Relaxed structures from a DFT study of P at the coincidence interface of Ru(0001) with β-Si3N4(0001)

They can include metastable forms and reference structures, such as a clean host or a free molecule. Learned potentials proposed many of the starting structures, and made any amorphous part.

A periodic cell (N96PRu149Si72), relaxed in r2SCAN with the first 67 atoms held:
318
Lattice="13.5215 0 0 -6.7608 11.71 0 0 0 24.551" pbc="T T T"
Ru 2.24 0.791 0.638
Ru 4.955 5.45 0.638
Ru -3.128 5.488 0.618
Ru -0.438 5.472 0.638
Ru 6.314 7.772 0.618
Ru -3.189 10.163 0.618
Ru 4.944 0.763 0.735
Ru -0.457 0.888 0.662
Ru -1.814 3.144 0.735
Ru 6.22 3.066 0.662
Ru 9.002 3.11 0.68
Ru 7.588 5.405 0.707
Ru -1.715 7.775 0.707
Ru 0.995 7.759 0.662
Ru 3.627 7.806 0.735
Ru -0.434 10.147 0.68
Ru -5.877 10.243 0.707
Ru 4.95 10.166 0.68
Ru 7.614 0.785 0.839
Ru 10.392 0.82 0.839
Ru 3.578 3.05 0.823
Ru 0.849 3.183 0.823
Ru 2.329 5.48 0.823
Ru -4.508 7.808 0.788
Ru 2.273 10.108 0.839
N 11.282 1.07 21.818
N 2.063 1.39 21.819
N 6.953 1.432 21.818
N 4.525 4.998 21.819
N 0.169 5.326 21.819
N 8.827 5.316 21.804
N -2.257 8.893 21.804
N 2.044 9.211 21.818
N 6.948 9.215 21.804
Si 9.543 3.704 21.879
Si -1.563 5.524 21.944
Si 5.563 6.399 21.944
Si 5.194 9.401 21.879
Si -1.219 10.318 21.879
Si -4.003 11.5 21.944
N 4.497 0.027 22.009
Si 5.221 1.648 21.953
Si -1.186 2.462 21.953
N -2.228 3.9 22.009
Si 2.723 7.603 21.953
N 4.488 7.787 22.009
N 9.013 0.001 23.216
Si 10.805 0.17 23.215
Si 7.971 1.469 23.215
N 8.974 2.833 23.203
N 2.252 3.904 23.213
Si 8.375 6.158 23.232
N -4.508 7.808 23.184
Si -2.761 8.08 23.232
Si 7.904 9.185 23.232
Si 1.502 10.075 23.215
N -0.181 10.261 23.203
N 4.724 10.329 23.203
Si 1.597 2.174 23.281
Si 4.079 4.202 23.281
Si 1.082 5.337 23.281
N -0.166 2.264 23.372
N 4.882 2.631 23.372
N -2.109 6.414 23.38
N 6.606 6.427 23.38
N 2.041 6.818 23.372
N -4.501 10.583 23.38
Ru 10.345 3.923 2.737
Ru 4.987 8.605 2.741
Ru -1.8 10.904 2.736
Ru 0.918 1.547 2.78
Ru 3.6 1.514 2.809
Ru 6.294 1.573 2.789
Ru 11.738 1.582 2.788
Ru -0.49 3.942 2.809
Ru 2.257 3.907 2.822
Ru 4.971 3.928 2.78
Ru 7.654 3.892 2.764
Ru -1.821 6.238 2.844
Ru 0.883 6.248 2.782
Ru 9.017 6.203 2.754
Ru 3.659 6.266 2.808
Ru 6.317 6.272 2.841
Ru -3.111 8.611 2.757
Ru -0.427 8.59 2.764
Ru 2.26 8.569 2.788
Ru 7.631 8.618 2.757
Ru -4.483 10.922 2.841
Ru 6.305 10.953 2.764
Ru 8.997 1.586 2.866
Ru 0.898 10.907 2.864
Ru 3.634 10.945 2.864
Ru -0.446 0.794 4.929
Ru 2.257 0.785 4.912
Ru 4.967 0.779 4.938
Ru 7.654 0.784 4.94
Ru 10.375 0.805 4.935
Ru -1.806 3.129 4.939
Ru 0.895 3.125 4.93
Ru 3.624 3.124 4.933
Ru 6.316 3.127 4.933
Ru 9.021 3.147 4.926
Ru -0.445 5.475 4.912
Ru 2.261 5.484 4.931
Ru 4.965 5.469 4.908
Ru 7.676 5.457 4.902
Ru 10.365 5.458 4.924
Ru -4.494 7.808 4.898
Ru -1.791 7.82 4.903
Ru 0.907 7.811 4.927
Ru 3.614 7.821 4.936
Ru 6.312 7.823 4.915
Ru -0.464 10.148 4.927
Ru 2.266 10.14 4.932
Ru 4.978 10.144 4.916
Ru -5.862 10.158 4.9
Ru -3.135 10.156 4.918
Ru 9.031 6.267 7.044
Ru -3.154 8.594 7.038
Ru 7.712 8.607 7.006
Ru 6.329 10.938 7.05
Ru 0.912 1.584 7.096
Ru 3.623 1.595 7.1
Ru 6.323 1.595 7.096
Ru 9.033 1.574 7.1
Ru 11.747 1.56 7.095
Ru -0.425 3.898 7.099
Ru 2.264 3.918 7.053
Ru 4.961 3.918 7.097
Ru 7.687 3.91 7.073
Ru 10.384 3.893 7.075
Ru 3.608 6.25 7.093
Ru 6.324 6.223 7.056
Ru -1.786 6.261 7.081
Ru 0.924 6.254 7.098
Ru -0.44 8.608 7.066
Ru 2.245 8.599 7.087
Ru 4.952 8.602 7.061
Ru -4.506 10.94 7.083
Ru 0.912 10.941 7.093
Ru 3.595 10.938 7.079
Ru -1.783 10.957 7.073
Ru -3.158 5.477 9.149
Ru 6.402 7.798 9.07
Ru -1.814 7.88 9.149
Ru -0.411 0.753 9.248
Ru 2.261 0.823 9.162
Ru 7.675 0.807 9.225
Ru 10.389 0.769 9.222
Ru 4.975 0.871 9.215
Ru -1.731 3.088 9.22
Ru 9.024 3.122 9.225
Ru -0.415 5.463 9.165
Ru 4.953 5.47 9.179
Ru 7.731 5.472 9.154
Ru -4.479 7.816 9.211
Ru 0.863 7.815 9.243
Ru 3.549 7.803 9.238
Ru -3.142 10.146 9.15
Ru 7.641 10.113 9.166
Ru -0.438 10.169 9.213
Ru 2.241 10.155 9.248
Ru 4.963 10.205 9.167
Ru 0.921 3.109 9.281
Ru 3.645 3.16 9.274
Ru 6.34 3.183 9.251
Ru 2.252 5.511 9.285
P 5.098 8.562 10.786
Ru -1.828 6.285 11.111
Ru 6.355 6.308 11.141
Ru -4.503 10.896 11.109
Ru 10.509 3.921 11.22
Ru -1.873 11.061 11.224
Ru 11.746 1.416 11.294
Ru 9.065 1.483 11.283
Ru 6.439 1.666 11.29
Ru 2.284 3.963 11.277
Ru 9.058 6.21 11.31
Ru -0.535 8.578 11.321
Ru 7.666 8.594 11.307
Ru -3.132 8.654 11.31
Ru 2.069 8.669 11.315
Ru 3.545 10.929 11.323
Ru 0.92 11.003 11.282
Ru 0.972 1.504 11.357
Ru 3.567 1.673 11.39
Ru -0.334 3.912 11.392
Ru 4.981 4.015 11.369
Ru 7.678 4.057 11.358
Ru 0.817 6.237 11.372
Ru 3.575 6.226 11.415
Ru 6.383 10.828 11.372
N 2.101 1.386 13.222
N 4.519 4.986 13.231
N 0.132 5.285 13.229
N 8.638 5.275 13.212
N -2.183 8.766 13.23
N 6.924 9.342 13.194
N 11.289 1.205 13.32
N 6.81 1.371 13.322
Si 5.101 1.535 13.332
Si -1.233 2.607 13.329
Si 9.355 3.71 13.301
Si -1.603 5.586 13.286
Si 5.593 6.378 13.318
N 2.167 9.13 13.325
Si 5.186 9.435 13.271
Si -1.163 10.144 13.309
Si -4.054 11.445 13.284
N 11.118 3.973 13.356
Si 2.824 7.54 13.365
N -2.258 11.55 13.362
N 4.555 7.796 13.467
N 2.24 3.896 14.524
Si 10.761 0.226 14.622
Si 7.906 1.381 14.631
Si 1.555 2.287 14.616
Si 3.98 4.094 14.628
Si 1.177 5.286 14.632
Si 8.256 6.196 14.636
N 8.977 7.804 14.56
Si -2.787 7.968 14.639
Si 7.939 9.24 14.612
Si 1.589 10.065 14.639
N 2.243 11.704 14.56
N -0.191 2.51 14.719
N 4.656 2.473 14.729
N 8.915 2.825 14.705
N -2.072 6.386 14.748
N 2.219 6.695 14.749
N -0.168 10.208 14.709
N 4.713 10.322 14.693
N -4.549 10.638 14.731
N 6.539 6.367 14.763
N 11.265 1.035 16.108
N 2.006 1.421 16.093
N 6.958 1.412 16.117
Si 5.206 1.607 16.147
Si -1.219 2.46 16.14
Si 9.483 3.703 16.114
N 11.248 3.881 16.109
N 4.494 4.928 16.102
N 0.204 5.322 16.107
N 8.773 5.323 16.087
Si -1.556 5.499 16.146
N -2.268 8.837 16.09
N 2.029 9.222 16.121
N 6.96 9.238 16.084
Si 5.2 9.42 16.117
Si -1.218 10.261 16.117
Si -4.026 11.517 16.136
N -2.263 11.696 16.108
Si 5.519 6.373 16.16
Si 2.727 7.603 16.161
N 4.48 7.801 16.167
Si 10.762 0.185 17.538
Si 7.957 1.418 17.54
Si 1.526 2.278 17.536
N 2.239 3.894 17.523
Si 3.996 4.083 17.543
Si 1.194 5.32 17.544
Si 8.286 6.183 17.526
N 9 7.8 17.514
Si -2.764 7.987 17.529
Si 7.957 9.227 17.519
Si 1.532 10.086 17.542
N 2.243 11.704 17.533
N -0.232 2.45 17.578
N 4.728 2.474 17.584
N 8.984 2.86 17.553
N 6.524 6.35 17.586
N -2.03 6.374 17.581
N 2.219 6.758 17.595
N -0.232 10.253 17.553
N 4.732 10.286 17.556
N -4.535 10.67 17.573
N 11.278 1.032 18.979
N 2.008 1.416 18.98
N 6.973 1.446 18.984
Si 5.212 1.614 19.029
Si -1.216 2.471 19.025
Si 9.505 3.71 18.987
N 11.263 3.899 19.028
N 4.511 4.934 18.984
N 0.211 5.341 18.989
N 8.771 5.321 18.966
Si -1.548 5.515 19.025
Si 5.54 6.374 19.028
Si 2.739 7.609 19.033
N 4.497 7.798 19.044
N -2.249 8.837 18.966
N 2.006 9.22 18.984
N 6.975 9.248 18.965
Si 5.211 9.415 18.99
Si -1.222 10.28 18.989
Si -4.021 11.516 19.018
N -2.265 11.707 19.028
N 9.01 -0.001 20.441
Si 10.773 0.179 20.408
Si 7.973 1.435 20.408
Si 1.534 2.283 20.416
N 9.014 2.865 20.42
N 2.248 3.9 20.442
Si 4.006 4.092 20.421
Si 1.205 5.328 20.419
Si 8.294 6.192 20.395
N 9.009 7.805 20.416
Si -2.758 7.991 20.398
Si 7.971 9.232 20.394
Si 1.524 10.092 20.408
N -0.236 10.279 20.418
N 4.73 10.273 20.42
N -0.221 2.459 20.468
N 4.731 2.483 20.472
N -2.035 6.38 20.468
N 6.538 6.37 20.468
N 2.234 6.76 20.476
N -4.517 10.664 20.466

A periodic cell (N96PRu149Si72), relaxed in r2SCAN with the first 67 atoms held:
318
Lattice="13.5215 0 0 -6.7608 11.71 0 0 0 24.551" pbc="T T T"
Ru 2.24 0.791 0.638
Ru 4.955 5.45 0.638
Ru -3.128 5.488 0.618
Ru -0.438 5.472 0.638
Ru 6.314 7.772 0.618
Ru -3.189 10.163 0.618
Ru 4.944 0.763 0.735
Ru -0.457 0.888 0.662
Ru -1.814 3.144 0.735
Ru 6.22 3.066 0.662
Ru 9.002 3.11 0.68
Ru 7.588 5.405 0.707
Ru -1.715 7.775 0.707
Ru 0.995 7.759 0.662
Ru 3.627 7.806 0.735
Ru -0.434 10.147 0.68
Ru -5.877 10.243 0.707
Ru 4.95 10.166 0.68
Ru 7.614 0.785 0.839
Ru 10.392 0.82 0.839
Ru 3.578 3.05 0.823
Ru 0.849 3.183 0.823
Ru 2.329 5.48 0.823
Ru -4.508 7.808 0.788
Ru 2.273 10.108 0.839
N 11.282 1.07 21.818
N 2.063 1.39 21.819
N 6.953 1.432 21.818
N 4.525 4.998 21.819
N 0.169 5.326 21.819
N 8.827 5.316 21.804
N -2.257 8.893 21.804
N 2.044 9.211 21.818
N 6.948 9.215 21.804
Si 9.543 3.704 21.879
Si -1.563 5.524 21.944
Si 5.563 6.399 21.944
Si 5.194 9.401 21.879
Si -1.219 10.318 21.879
Si -4.003 11.5 21.944
N 4.497 0.027 22.009
Si 5.221 1.648 21.953
Si -1.186 2.462 21.953
N -2.228 3.9 22.009
Si 2.723 7.603 21.953
N 4.488 7.787 22.009
N 9.013 0.001 23.216
Si 10.805 0.17 23.215
Si 7.971 1.469 23.215
N 8.974 2.833 23.203
N 2.252 3.904 23.213
Si 8.375 6.158 23.232
N -4.508 7.808 23.184
Si -2.761 8.08 23.232
Si 7.904 9.185 23.232
Si 1.502 10.075 23.215
N -0.181 10.261 23.203
N 4.724 10.329 23.203
Si 1.597 2.174 23.281
Si 4.079 4.202 23.281
Si 1.082 5.337 23.281
N -0.166 2.264 23.372
N 4.882 2.631 23.372
N -2.109 6.414 23.38
N 6.606 6.427 23.38
N 2.041 6.818 23.372
N -4.501 10.583 23.38
Ru 10.338 3.919 2.736
Ru 4.983 8.604 2.737
Ru -1.806 10.9 2.737
Ru 0.914 1.541 2.777
Ru 3.593 1.508 2.808
Ru 6.289 1.568 2.789
Ru 11.732 1.575 2.797
Ru -0.493 3.939 2.804
Ru 2.251 3.903 2.822
Ru 4.966 3.924 2.78
Ru 7.65 3.888 2.763
Ru -1.828 6.235 2.839
Ru 0.877 6.244 2.779
Ru 9.008 6.202 2.758
Ru 3.656 6.263 2.808
Ru 6.311 6.269 2.844
Ru -3.119 8.609 2.757
Ru -0.433 8.588 2.761
Ru 2.257 8.566 2.786
Ru 7.622 8.613 2.758
Ru -4.491 10.917 2.843
Ru 6.298 10.945 2.765
Ru 8.992 1.582 2.861
Ru 0.892 10.901 2.861
Ru 3.634 10.936 2.861
Ru 2.245 0.776 4.914
Ru 4.957 0.771 4.934
Ru 7.641 0.779 4.936
Ru 10.363 0.791 4.933
Ru 13.06 0.784 4.929
Ru 0.882 3.111 4.939
Ru 3.612 3.111 4.931
Ru 6.307 3.115 4.929
Ru 9.012 3.137 4.931
Ru 11.703 3.118 4.932
Ru -0.457 5.469 4.907
Ru 2.25 5.476 4.926
Ru 4.959 5.46 4.911
Ru 7.662 5.454 4.908
Ru 10.349 5.455 4.915
Ru -1.807 7.815 4.899
Ru 0.897 7.804 4.924
Ru 3.604 7.813 4.936
Ru 6.298 7.817 4.926
Ru 9.008 7.808 4.902
Ru -3.151 10.146 4.924
Ru -0.477 10.14 4.924
Ru 2.255 10.13 4.931
Ru 4.968 10.134 4.944
Ru 7.645 10.148 4.908
Ru 2.25 3.9 7.05
Ru 9.012 6.261 7.04
Ru -3.182 8.585 7.045
Ru 7.663 8.575 7.048
Ru 11.722 1.546 7.102
Ru 0.886 1.559 7.104
Ru 3.6 1.577 7.099
Ru 6.31 1.577 7.095
Ru 9.019 1.555 7.096
Ru -0.442 3.892 7.08
Ru 4.952 3.892 7.09
Ru 7.67 3.891 7.07
Ru 10.366 3.89 7.065
Ru 0.903 6.237 7.082
Ru 3.585 6.232 7.091
Ru 6.312 6.236 7.083
Ru -1.813 6.255 7.075
Ru -0.466 8.595 7.058
Ru 2.227 8.569 7.085
Ru 4.939 8.584 7.077
Ru -4.526 10.93 7.089
Ru -1.806 10.942 7.074
Ru 0.885 10.928 7.083
Ru 3.597 10.909 7.083
Ru 6.294 10.931 7.079
Ru 7.73 5.444 9.149
Ru 10.342 5.48 9.138
Ru -1.846 7.868 9.145
Ru 10.396 0.746 9.204
Ru 2.236 0.797 9.172
Ru 4.956 0.849 9.215
Ru 7.664 0.777 9.207
Ru -1.737 3.087 9.172
Ru 9.03 3.102 9.214
Ru 4.935 5.436 9.164
Ru -0.439 5.46 9.152
Ru 0.836 7.784 9.228
Ru 3.528 7.759 9.207
Ru 6.318 7.803 9.154
Ru 8.996 7.805 9.235
Ru -3.176 10.133 9.158
Ru 2.21 10.117 9.183
Ru 4.935 10.139 9.219
Ru 7.607 10.099 9.153
Ru -0.458 10.151 9.206
Ru 13.019 0.794 9.269
Ru 0.887 3.089 9.263
Ru 3.634 3.132 9.263
Ru 6.329 3.144 9.252
Ru 2.219 5.476 9.257
Ru 6.364 6.239 11.105
Ru -1.848 6.284 11.104
Ru -4.55 10.884 11.122
Ru 10.536 3.889 11.2
Ru 4.9 8.442 11.211
Ru -1.888 11.039 11.218
Ru 9.086 1.546 11.264
Ru 6.466 1.618 11.294
Ru 2.258 3.897 11.254
Ru 7.724 3.96 11.317
Ru 9.051 6.172 11.307
Ru -3.137 8.638 11.312
Ru -0.572 8.571 11.325
Ru 2.079 8.572 11.278
Ru 7.584 8.595 11.322
Ru 3.497 10.718 11.315
Ru 0.906 10.944 11.252
Ru 6.314 10.882 11.35
Ru 0.957 1.532 11.373
Ru 3.513 1.648 11.396
Ru -0.34 3.906 11.359
Ru 4.979 3.968 11.359
Ru 3.556 6.139 11.386
Ru 0.811 6.2 11.351
P 11.397 0.875 11.706
N 2.12 1.392 13.24
N 4.528 5.035 13.22
N 0.164 5.31 13.23
N 8.705 5.282 13.227
N -2.124 8.771 13.218
N 7.019 9.354 13.24
N 6.829 1.382 13.333
Si 5.121 1.549 13.32
Si -1.084 2.679 13.313
Si 9.412 3.716 13.299
N 11.178 3.967 13.346
Si -1.571 5.597 13.276
Si 5.654 6.387 13.279
Si 2.894 7.575 13.319
N 2.23 9.174 13.297
Si 5.313 9.535 13.309
Si -1.122 10.171 13.3
Si -4.035 11.448 13.288
N 11.463 1.224 13.376
N 4.658 7.885 13.357
N -2.238 11.561 13.358
N 9.059 0.027 14.543
N 2.279 3.923 14.523
Si 7.94 1.406 14.624
Si 1.61 2.309 14.638
Si 4.014 4.123 14.616
Si 1.222 5.32 14.617
Si 8.305 6.205 14.636
N -4.484 7.809 14.577
Si -2.731 7.978 14.633
Si 8.014 9.242 14.647
Si 1.633 10.089 14.617
Si 10.806 0.261 14.673
N 4.682 2.496 14.718
N 8.97 2.833 14.706
N -2.031 6.394 14.741
N 6.58 6.383 14.743
N 2.278 6.732 14.712
N -0.125 10.233 14.701
N 4.774 10.375 14.715
N -0.13 2.557 14.756
N -4.497 10.649 14.753
N 4.54 0.005 16.108
N 11.303 1.073 16.132
N 2.05 1.437 16.11
N 6.994 1.434 16.111
Si 5.241 1.629 16.137
Si 9.52 3.719 16.118
N -2.236 3.905 16.113
N 4.53 4.947 16.095
N 8.8 5.333 16.093
N 0.247 5.357 16.096
Si -1.514 5.521 16.141
Si 5.558 6.387 16.141
Si 2.763 7.629 16.138
N 4.52 7.822 16.109
N -2.223 8.85 16.085
N 2.068 9.249 16.107
N 7.003 9.247 16.097
Si 5.248 9.44 16.123
Si -1.178 10.279 16.111
Si -3.982 11.533 16.149
Si -1.175 2.498 16.155
N 9.033 0.01 17.527
Si 7.984 1.434 17.538
Si 1.558 2.295 17.548
N 2.269 3.912 17.522
Si 4.026 4.099 17.535
Si 1.226 5.34 17.538
Si 8.311 6.196 17.529
N -4.491 7.812 17.518
Si -2.734 8 17.524
Si 7.99 9.24 17.534
Si 1.56 10.1 17.537
Si 10.79 0.202 17.55
N -0.2 2.471 17.595
N 4.757 2.489 17.576
N 9.014 2.873 17.553
N -2 6.388 17.575
N 6.548 6.367 17.578
N 2.253 6.779 17.575
N -0.203 10.267 17.552
N 4.761 10.3 17.556
N -4.503 10.682 17.581
N 4.516 0.007 19.027
N 11.299 1.042 18.989
N 2.029 1.427 18.989
N 6.992 1.456 18.978
Si 5.231 1.625 19.023
Si -1.197 2.483 19.033
Si 9.523 3.72 18.991
N -2.241 3.91 19.03
N 4.53 4.944 18.982
N 8.785 5.33 18.969
N 0.233 5.356 18.98
Si -1.528 5.526 19.021
Si 5.558 6.382 19.021
Si 2.757 7.621 19.025
N 4.516 7.808 19.027
N -2.229 8.846 18.965
N 2.024 9.231 18.98
N 6.994 9.257 18.968
Si 5.231 9.425 18.991
Si -1.202 10.289 18.986
Si -4 11.527 19.026
N 9.018 0.003 20.438
Si 10.78 0.182 20.41
Si 7.98 1.439 20.409
Si 1.544 2.29 20.422
N 9.023 2.869 20.418
N 2.258 3.908 20.441
Si 4.016 4.097 20.416
Si 1.213 5.335 20.419
Si 8.301 6.197 20.398
N -4.503 7.81 20.417
Si -2.747 7.996 20.395
Si 7.98 9.236 20.4
Si 1.532 10.095 20.408
N -0.227 10.283 20.42
N 4.737 10.276 20.419
N -0.211 2.467 20.476
N 4.741 2.488 20.467
N -2.024 6.385 20.465
N 6.544 6.376 20.468
N 2.244 6.766 20.468
N -4.507 10.668 20.467

A periodic cell (N96PRu150Si72), relaxed in r2SCAN with the first 67 atoms held:
319
Lattice="13.5215 0 0 -6.7608 11.71 0 0 0 24.551" pbc="T T T"
Ru 2.24 0.791 0.638
Ru 4.955 5.45 0.638
Ru -3.128 5.488 0.618
Ru -0.438 5.472 0.638
Ru 6.314 7.772 0.618
Ru -3.189 10.163 0.618
Ru 4.944 0.763 0.735
Ru -0.457 0.888 0.662
Ru -1.814 3.144 0.735
Ru 6.22 3.066 0.662
Ru 9.002 3.11 0.68
Ru 7.588 5.405 0.707
Ru -1.715 7.775 0.707
Ru 0.995 7.759 0.662
Ru 3.627 7.806 0.735
Ru -0.434 10.147 0.68
Ru -5.877 10.243 0.707
Ru 4.95 10.166 0.68
Ru 7.614 0.785 0.839
Ru 10.392 0.82 0.839
Ru 3.578 3.05 0.823
Ru 0.849 3.183 0.823
Ru 2.329 5.48 0.823
Ru -4.508 7.808 0.788
Ru 2.273 10.108 0.839
N 11.282 1.07 21.818
N 2.063 1.39 21.819
N 6.953 1.432 21.818
N 4.525 4.998 21.819
N 0.169 5.326 21.819
N 8.827 5.316 21.804
N -2.257 8.893 21.804
N 2.044 9.211 21.818
N 6.948 9.215 21.804
Si 9.543 3.704 21.879
Si -1.563 5.524 21.944
Si 5.563 6.399 21.944
Si 5.194 9.401 21.879
Si -1.219 10.318 21.879
Si -4.003 11.5 21.944
N 4.497 0.027 22.009
Si 5.221 1.648 21.953
Si -1.186 2.462 21.953
N -2.228 3.9 22.009
Si 2.723 7.603 21.953
N 4.488 7.787 22.009
N 9.013 0.001 23.216
Si 10.805 0.17 23.215
Si 7.971 1.469 23.215
N 8.974 2.833 23.203
N 2.252 3.904 23.213
Si 8.375 6.158 23.232
N -4.508 7.808 23.184
Si -2.761 8.08 23.232
Si 7.904 9.185 23.232
Si 1.502 10.075 23.215
N -0.181 10.261 23.203
N 4.724 10.329 23.203
Si 1.597 2.174 23.281
Si 4.079 4.202 23.281
Si 1.082 5.337 23.281
N -0.166 2.264 23.372
N 4.882 2.631 23.372
N -2.109 6.414 23.38
N 6.606 6.427 23.38
N 2.041 6.818 23.372
N -4.501 10.583 23.38
Ru 10.34 3.928 2.733
Ru 4.985 8.609 2.734
Ru -1.803 10.905 2.733
Ru 0.916 1.544 2.772
Ru 3.599 1.512 2.803
Ru 6.292 1.575 2.782
Ru 11.735 1.585 2.78
Ru -0.496 3.949 2.803
Ru 2.252 3.909 2.819
Ru 4.974 3.935 2.774
Ru 7.651 3.897 2.762
Ru -1.827 6.244 2.84
Ru 9.015 6.209 2.755
Ru 0.878 6.254 2.777
Ru 3.661 6.27 2.801
Ru 6.316 6.277 2.836
Ru -3.115 8.614 2.756
Ru -0.432 8.594 2.76
Ru 2.257 8.574 2.781
Ru 7.63 8.62 2.752
Ru -4.484 10.922 2.836
Ru 6.302 10.954 2.757
Ru 8.993 1.591 2.859
Ru 0.893 10.91 2.859
Ru 3.633 10.949 2.855
Ru 2.253 0.784 4.895
Ru 4.967 0.779 4.924
Ru 7.648 0.793 4.928
Ru 10.366 0.81 4.922
Ru 13.06 0.789 4.912
Ru 0.884 3.126 4.915
Ru 3.619 3.128 4.904
Ru 6.32 3.132 4.919
Ru 11.696 3.137 4.921
Ru 9.014 3.16 4.918
Ru -0.454 5.491 4.904
Ru 2.253 5.494 4.908
Ru 4.967 5.482 4.906
Ru 7.671 5.469 4.901
Ru 10.357 5.469 4.926
Ru -4.505 7.819 4.905
Ru -1.801 7.828 4.904
Ru 0.896 7.825 4.914
Ru 3.611 7.836 4.92
Ru 6.309 7.835 4.901
Ru 4.974 10.15 4.908
Ru -5.867 10.161 4.896
Ru -3.142 10.157 4.92
Ru -0.472 10.153 4.919
Ru 2.258 10.156 4.921
Ru 0.906 1.546 7.031
Ru -0.461 3.937 7.038
Ru 2.259 3.918 7.026
Ru 4.976 3.936 7.034
Ru 3.604 6.265 7.048
Ru 2.218 8.614 7.05
Ru 4.955 8.615 7.05
Ru 7.683 8.598 7.038
Ru 6.304 10.941 7.045
Ru 3.612 1.576 7.059
Ru 6.31 1.604 7.079
Ru 9.015 1.592 7.092
Ru 11.735 1.571 7.063
Ru 7.673 3.921 7.073
Ru 10.371 3.912 7.071
Ru -1.79 6.277 7.087
Ru 0.885 6.273 7.066
Ru 6.328 6.268 7.071
Ru 9.026 6.282 7.051
Ru -3.167 8.602 7.052
Ru -0.452 8.621 7.07
Ru -4.506 10.947 7.074
Ru -1.79 10.963 7.071
Ru 0.893 10.962 7.082
Ru 3.602 10.954 7.064
Ru 2.254 0.818 9.147
Ru 0.816 3.064 9.116
Ru 4.965 5.482 9.137
Ru 3.549 7.869 9.119
Ru 6.331 7.854 9.13
Ru 7.631 10.125 9.147
Ru 7.657 0.833 9.216
Ru 10.372 0.811 9.198
Ru 13.08 0.76 9.216
Ru 4.96 0.885 9.21
Ru -1.741 3.115 9.181
Ru 3.696 3.139 9.158
Ru 9.02 3.15 9.22
Ru -3.155 5.491 9.164
Ru -0.411 5.467 9.178
Ru 2.221 5.505 9.158
Ru 7.73 5.488 9.159
Ru -4.501 7.834 9.241
Ru -1.815 7.889 9.161
Ru -3.144 10.16 9.154
Ru -0.447 10.186 9.218
Ru 2.234 10.194 9.196
Ru 4.948 10.183 9.177
Ru 6.33 3.199 9.252
Ru 0.869 7.836 9.252
P 2.173 3.61 10.758
Ru -1.8 6.297 11.129
Ru 6.359 6.314 11.109
Ru 3.591 6.351 11.11
Ru -4.514 10.905 11.113
Ru 10.573 3.932 11.224
Ru 4.888 8.53 11.195
Ru 3.557 10.989 11.236
Ru -1.896 11.104 11.24
Ru 0.922 1.449 11.345
Ru 11.736 1.442 11.275
Ru 9.041 1.553 11.268
Ru 6.428 1.669 11.296
Ru 7.672 4.044 11.346
Ru 9.068 6.209 11.311
Ru -0.522 8.574 11.335
Ru 7.596 8.635 11.306
Ru -3.103 8.65 11.312
Ru 2.151 8.717 11.284
Ru 6.396 10.908 11.282
Ru 0.934 11.031 11.261
Ru 4.987 4.089 11.354
Ru 0.866 6.322 11.421
Ru 3.525 1.751 11.493
Ru -0.13 3.963 11.525
Ru 2.639 4.612 12.561
N 8.654 5.259 13.213
N -2.175 8.742 13.238
N 11.339 1.193 13.315
N 2.101 1.364 13.251
N 6.797 1.38 13.334
Si -1.194 2.612 13.312
Si 9.365 3.687 13.289
N 0.139 5.3 13.302
Si -1.61 5.563 13.297
Si 5.589 6.304 13.285
Si 2.773 7.509 13.315
N 4.561 7.783 13.307
N 2.135 9.094 13.334
N 6.979 9.301 13.254
Si 5.276 9.454 13.311
Si -1.161 10.126 13.309
Si -4.056 11.421 13.298
Si 5.087 1.502 13.36
N 11.123 3.952 13.365
N 4.574 4.858 13.391
N -2.258 11.522 13.382
N 2.252 11.694 14.544
Si 10.772 0.23 14.609
Si 7.908 1.37 14.632
Si 1.553 2.244 14.648
N 2.274 3.886 14.624
Si 8.262 6.173 14.632
N 9 7.772 14.589
Si -2.771 7.943 14.649
Si 1.593 10.051 14.633
N -0.178 2.509 14.737
N 8.92 2.811 14.706
Si 1.166 5.308 14.717
N 6.534 6.346 14.744
Si 7.98 9.205 14.651
N -0.164 10.198 14.711
N 4.728 10.318 14.695
N 4.662 2.393 14.802
Si 4.072 4.007 14.79
N -2.066 6.362 14.764
N 2.24 6.692 14.766
N -4.526 10.614 14.757
N 11.272 1.026 16.105
N 2.012 1.396 16.121
N 6.975 1.386 16.133
Si -1.215 2.451 16.145
Si 9.485 3.689 16.114
N 11.251 3.868 16.12
N 8.768 5.306 16.091
N 4.499 7.792 16.116
N -2.251 8.812 16.098
N 2.043 9.22 16.124
N 6.976 9.221 16.105
Si 5.221 9.416 16.119
Si -1.203 10.231 16.124
N -2.25 11.657 16.146
Si 5.228 1.55 16.199
N 4.54 4.906 16.188
N 0.202 5.325 16.16
Si -1.565 5.485 16.167
Si 5.543 6.367 16.162
Si 2.746 7.61 16.165
Si -4.011 11.492 16.158
Si 10.772 0.176 17.537
N 2.252 3.884 17.543
Si 8.297 6.175 17.53
N 9.009 7.79 17.525
Si -2.758 7.976 17.538
Si 7.966 9.215 17.54
Si 1.543 10.078 17.547
N 2.256 11.693 17.538
Si 7.972 1.405 17.552
Si 1.529 2.265 17.554
N -0.227 2.444 17.585
N 4.736 2.448 17.615
N 8.992 2.85 17.558
Si 4.013 4.061 17.604
Si 1.21 5.317 17.579
N -2.034 6.362 17.595
N 6.537 6.357 17.591
N 2.24 6.754 17.599
N -0.219 10.236 17.56
N 4.742 10.275 17.554
N -4.526 10.654 17.594
N 11.286 1.024 18.978
N 2.013 1.407 18.994
N 6.982 1.434 18.992
Si -1.212 2.465 19.029
Si 9.51 3.704 18.99
N 11.268 3.893 19.034
N 4.525 4.929 19.015
N 0.218 5.34 19.007
N 8.774 5.313 18.97
Si -1.544 5.508 19.036
Si 5.551 6.372 19.033
Si 2.748 7.608 19.039
N 4.505 7.794 19.034
N -2.242 8.829 18.97
N 2.016 9.215 18.989
N 6.979 9.241 18.976
Si 5.219 9.412 18.993
Si -1.213 10.268 18.994
Si -4.014 11.507 19.031
N -2.257 11.694 19.045
Si 5.222 1.597 19.053
Si 10.777 0.177 20.41
Si 7.979 1.431 20.415
Si 1.535 2.28 20.422
N 9.018 2.861 20.422
N 2.252 3.897 20.448
Si 4.008 4.085 20.439
Si 1.211 5.326 20.432
Si 8.298 6.19 20.397
N 9.013 7.802 20.418
Si -2.755 7.989 20.402
Si 7.974 9.228 20.402
Si 1.528 10.09 20.411
N -0.23 10.274 20.421
N 4.732 10.27 20.419
N 2.254 11.705 20.443
N -0.219 2.458 20.47
N 4.732 2.479 20.48
N -2.035 6.378 20.472
N 6.543 6.372 20.471
N 2.241 6.756 20.478
N -4.514 10.658 20.474
